Relaxed surfaces of NiAu7In (Cm)

Miller indices refer to the conventional cell with roughly a = 5.0 Å, b = 8.7 Å, c = 7.0 Å, beta = 90.2°. A slab's termination, or an adsorbate's site, needn't be the most stable one. Unless it was free, the lattice is the bulk crystal's, which may come from another functional.

A (001) slab (14 Au, 2 In and 2 Ni atoms), relaxed in r2SCAN with the first 9 atoms held:
18
Lattice="5.0014 0 0 2.5007 4.3889 0 0 0 25.9632" pbc="T T F"
Au 3.554 0 5.942
Au 0.978 1.42 5.945
Au 3.478 2.969 5.945
Au 2.687 1.454 8.229
Au 5.188 2.935 8.229
Ni 0.204 0 8.257
In 1.853 0 10.52
Au 4.403 1.433 10.512
Au 1.902 2.956 10.512
Au 3.606 0 12.93
Au 1.066 1.435 12.952
Au 3.566 2.954 12.952
Ni 0.297 0 15.179
Au 2.777 1.428 15.243
Au 5.277 2.96 15.243
Au 4.616 1.413 17.5
Au 2.115 2.975 17.5
In 2.082 0 17.751

A (001) slab with H added as an adsorbate (42 Au, 1 H, 6 In and 6 Ni atoms), relaxed in r2SCAN with the first 27 atoms held:
55
Lattice="7.502 4.3889 0 -7.502 4.3889 0 0 0 25.9632" pbc="T T F"
In -5.385 4.389 5.709
In -0.383 4.389 5.709
In 4.618 4.389 5.709
Au -0.351 1.413 5.957
Au -2.851 2.975 5.957
Au 2.15 2.975 5.957
Au -2.851 5.802 5.957
Au 2.15 5.802 5.957
Au -0.351 7.364 5.957
Au -2.189 1.431 8.215
Au -4.689 2.958 8.215
Au 0.312 2.958 8.215
Au -4.689 5.82 8.215
Au 0.312 5.82 8.215
Au -2.189 7.347 8.215
Ni -7.17 4.389 8.275
Ni -2.169 4.389 8.275
Ni 2.833 4.389 8.275
Au 1.103 1.428 10.507
Au -1.398 2.961 10.507
Au 3.603 2.961 10.507
Au -3.856 4.389 10.52
Au 1.145 4.389 10.52
Au 6.147 4.389 10.52
Au -1.398 5.816 10.507
Au 3.603 5.816 10.507
Au 1.103 7.35 10.507
Au -0.565 1.429 12.934
Au -3.067 2.95 12.929
Au 1.942 2.956 12.936
In -5.6 4.391 12.937
In -0.615 4.384 12.946
Au 1.938 5.82 12.93
Au -0.572 7.327 12.917
In 4.393 4.383 12.955
Au -3.067 5.814 13.007
Ni -7.25 4.373 15.129
Au -2.246 1.465 15.239
Au -4.764 2.932 15.211
Au 0.211 2.925 15.232
Ni -2.251 4.327 15.202
Ni 2.735 4.388 15.181
Au 0.227 5.84 15.209
Au -4.819 5.863 15.244
Au -2.247 7.369 15.242
Au 3.515 2.973 17.497
Au -3.92 4.4 17.483
Au 1.09 4.395 17.483
Au -1.495 5.809 17.474
Au 3.507 5.806 17.47
Au 1.011 7.368 17.456
Au 1.07 1.424 17.569
Au -1.514 3.015 17.584
Au 6.048 4.325 17.598
H -0.664 1.488 18.3

A (001) slab with H added as an adsorbate (42 Au, 1 H, 6 In and 6 Ni atoms), relaxed in r2SCAN with the first 27 atoms held:
55
Lattice="7.502 4.3889 0 -7.502 4.3889 0 0 0 25.9632" pbc="T T F"
In -5.385 4.389 5.709
In -0.383 4.389 5.709
In 4.618 4.389 5.709
Au -0.351 1.413 5.957
Au -2.851 2.975 5.957
Au 2.15 2.975 5.957
Au -2.851 5.802 5.957
Au 2.15 5.802 5.957
Au -0.351 7.364 5.957
Au -2.189 1.431 8.215
Au -4.689 2.958 8.215
Au 0.312 2.958 8.215
Au -4.689 5.82 8.215
Au 0.312 5.82 8.215
Au -2.189 7.347 8.215
Ni -7.17 4.389 8.275
Ni -2.169 4.389 8.275
Ni 2.833 4.389 8.275
Au 1.103 1.428 10.507
Au -1.398 2.961 10.507
Au 3.603 2.961 10.507
Au -3.856 4.389 10.52
Au 1.145 4.389 10.52
Au 6.147 4.389 10.52
Au -1.398 5.816 10.507
Au 3.603 5.816 10.507
Au 1.103 7.35 10.507
Au -0.561 1.427 12.927
Au -3.069 2.957 12.927
In -0.61 4.378 12.942
In 4.386 4.378 12.95
Au -3.056 5.827 12.949
Au 1.94 5.827 12.926
Au -0.562 7.341 12.931
Au 1.927 2.957 12.951
In -5.606 4.385 12.964
Au -2.278 1.437 15.224
Au -4.742 2.892 15.239
Au 0.188 2.898 15.234
Ni -2.269 4.348 15.177
Ni -7.285 4.381 15.179
Ni 2.734 4.405 15.18
Au -4.763 5.843 15.211
Au 0.232 5.824 15.193
Au -2.249 7.351 15.239
Au 1.03 1.381 17.474
Au 3.501 2.952 17.482
Au -3.916 4.399 17.492
Au 1.087 4.374 17.467
Au -1.48 5.784 17.46
Au 1.006 7.337 17.461
Au -1.481 2.977 17.575
Au 6.097 4.345 17.607
Au 3.488 5.789 17.587
H -2.273 1.451 18.362

A (001) slab with H added as an adsorbate (42 Au, 1 H, 6 In and 6 Ni atoms), relaxed in r2SCAN with the first 27 atoms held:
55
Lattice="7.502 4.3889 0 -7.502 4.3889 0 0 0 25.9632" pbc="T T F"
In -5.385 4.389 5.709
In -0.383 4.389 5.709
In 4.618 4.389 5.709
Au -0.351 1.413 5.957
Au -2.851 2.975 5.957
Au 2.15 2.975 5.957
Au -2.851 5.802 5.957
Au 2.15 5.802 5.957
Au -0.351 7.364 5.957
Au -2.189 1.431 8.215
Au -4.689 2.958 8.215
Au 0.312 2.958 8.215
Au -4.689 5.82 8.215
Au 0.312 5.82 8.215
Au -2.189 7.347 8.215
Ni -7.17 4.389 8.275
Ni -2.169 4.389 8.275
Ni 2.833 4.389 8.275
Au 1.103 1.428 10.507
Au -1.398 2.961 10.507
Au 3.603 2.961 10.507
Au -3.856 4.389 10.52
Au 1.145 4.389 10.52
Au 6.147 4.389 10.52
Au -1.398 5.816 10.507
Au 3.603 5.816 10.507
Au 1.103 7.35 10.507
Au -0.563 1.448 12.914
Au 1.945 2.956 12.934
In -5.588 4.389 12.928
In 4.402 4.389 12.949
Au 1.945 5.822 12.934
Au -0.563 7.329 12.914
Au -3.06 2.953 12.953
In -0.604 4.389 12.972
Au -3.06 5.824 12.953
Ni -7.23 4.389 15.072
Au -2.231 1.44 15.23
Au -4.777 2.938 15.233
Au 0.254 2.908 15.232
Ni -2.266 4.389 15.184
Ni 2.755 4.389 15.158
Au -4.777 5.84 15.233
Au 0.254 5.87 15.232
Au -2.231 7.338 15.23
Au -1.477 2.986 17.484
Au 3.532 2.974 17.477
Au -3.892 4.389 17.504
Au 1.102 4.389 17.493
Au -1.477 5.792 17.484
Au 3.532 5.803 17.477
Au 1.061 1.463 17.571
Au 6.047 4.389 17.584
Au 1.061 7.315 17.571
H -7.303 4.389 18.392

A (001) slab with H added as an adsorbate (42 Au, 1 H, 6 In and 6 Ni atoms), relaxed in r2SCAN with the first 27 atoms held:
55
Lattice="7.502 4.3889 0 -7.502 4.3889 0 0 0 25.9632" pbc="T T F"
Au 0.978 1.42 5.945
Au -1.523 2.969 5.945
Au 3.478 2.969 5.945
Au -3.948 4.389 5.942
Au 1.054 4.389 5.942
Au 6.055 4.389 5.942
Au -1.523 5.809 5.945
Au 3.478 5.809 5.945
Au 0.978 7.357 5.945
Au -2.314 1.454 8.229
Au -4.815 2.935 8.229
Au 0.187 2.935 8.229
Au -4.815 5.843 8.229
Au 0.187 5.843 8.229
Au -2.314 7.323 8.229
Ni -7.298 4.389 8.257
Ni -2.297 4.389 8.257
Ni 2.705 4.389 8.257
Au -0.599 1.433 10.512
Au -3.099 2.956 10.512
Au 1.902 2.956 10.512
In -5.649 4.389 10.52
In -0.647 4.389 10.52
In 4.354 4.389 10.52
Au -3.099 5.822 10.512
Au 1.902 5.822 10.512
Au -0.599 7.345 10.512
Au 1.064 1.443 12.945
Au -1.463 2.969 12.943
Au -3.906 4.412 12.926
Au 1.096 4.396 12.925
Au 6.099 4.355 12.928
Au -1.44 5.833 12.947
Au 3.571 5.818 12.935
Au 1.073 7.353 12.944
Au 3.553 2.955 12.967
Au -2.214 1.365 15.211
Au -4.719 2.964 15.216
Au 0.216 2.97 15.201
Ni -7.192 4.45 15.169
Ni 2.833 4.429 15.199
Au 0.28 5.833 15.232
Ni -2.203 4.518 15.256
Au -4.734 5.799 15.298
Au -2.285 7.284 15.305
Au -2.878 3.03 17.411
Au 2.015 3.078 17.442
Au -0.396 1.448 17.489
Au 2.108 5.876 17.522
Au -0.36 7.414 17.471
In -5.429 4.415 17.737
In -0.469 4.462 17.691
In 4.555 4.475 17.722
Au -2.956 5.947 17.742
H -3.035 6.07 19.341

A (001) slab with O added as an adsorbate (42 Au, 6 In, 6 Ni and 1 O atoms), relaxed in r2SCAN with the first 27 atoms held:
55
Lattice="7.502 4.3889 0 -7.502 4.3889 0 0 0 25.9632" pbc="T T F"
Au 0.978 1.42 5.945
Au -1.523 2.969 5.945
Au 3.478 2.969 5.945
Au -3.948 4.389 5.942
Au 1.054 4.389 5.942
Au 6.055 4.389 5.942
Au -1.523 5.809 5.945
Au 3.478 5.809 5.945
Au 0.978 7.357 5.945
Au -2.314 1.454 8.229
Au -4.815 2.935 8.229
Au 0.187 2.935 8.229
Au -4.815 5.843 8.229
Au 0.187 5.843 8.229
Au -2.314 7.323 8.229
Ni -7.298 4.389 8.257
Ni -2.297 4.389 8.257
Ni 2.705 4.389 8.257
Au -0.599 1.433 10.512
Au -3.099 2.956 10.512
Au 1.902 2.956 10.512
In -5.649 4.389 10.52
In -0.647 4.389 10.52
In 4.354 4.389 10.52
Au -3.099 5.822 10.512
Au 1.902 5.822 10.512
Au -0.599 7.345 10.512
Au 1.084 1.407 12.941
Au -1.441 2.936 12.931
Au -3.921 4.338 12.918
Au 1.072 4.388 12.904
Au 3.533 2.962 12.955
Au 6.1 4.426 12.95
Au -1.485 5.829 12.973
Au 3.538 5.831 12.961
Au 1.027 7.321 12.967
Au 0.274 2.898 15.2
Au 5.215 3.075 15.217
Ni -2.235 4.285 15.16
Ni -7.155 4.35 15.206
Ni 2.731 4.472 15.199
Au -4.675 5.718 15.223
Au 0.224 5.748 15.24
Au -2.35 1.543 15.309
Au -4.802 2.911 15.353
Au 2.2 2.952 17.422
Au -2.805 5.713 17.382
Au -0.423 7.344 17.42
Au -0.449 1.381 17.47
Au 2.022 5.673 17.639
In -0.371 4.303 17.729
In 4.594 4.357 17.802
In -5.521 4.586 17.764
Au -2.674 2.895 17.98
O -4.691 3.018 18.762
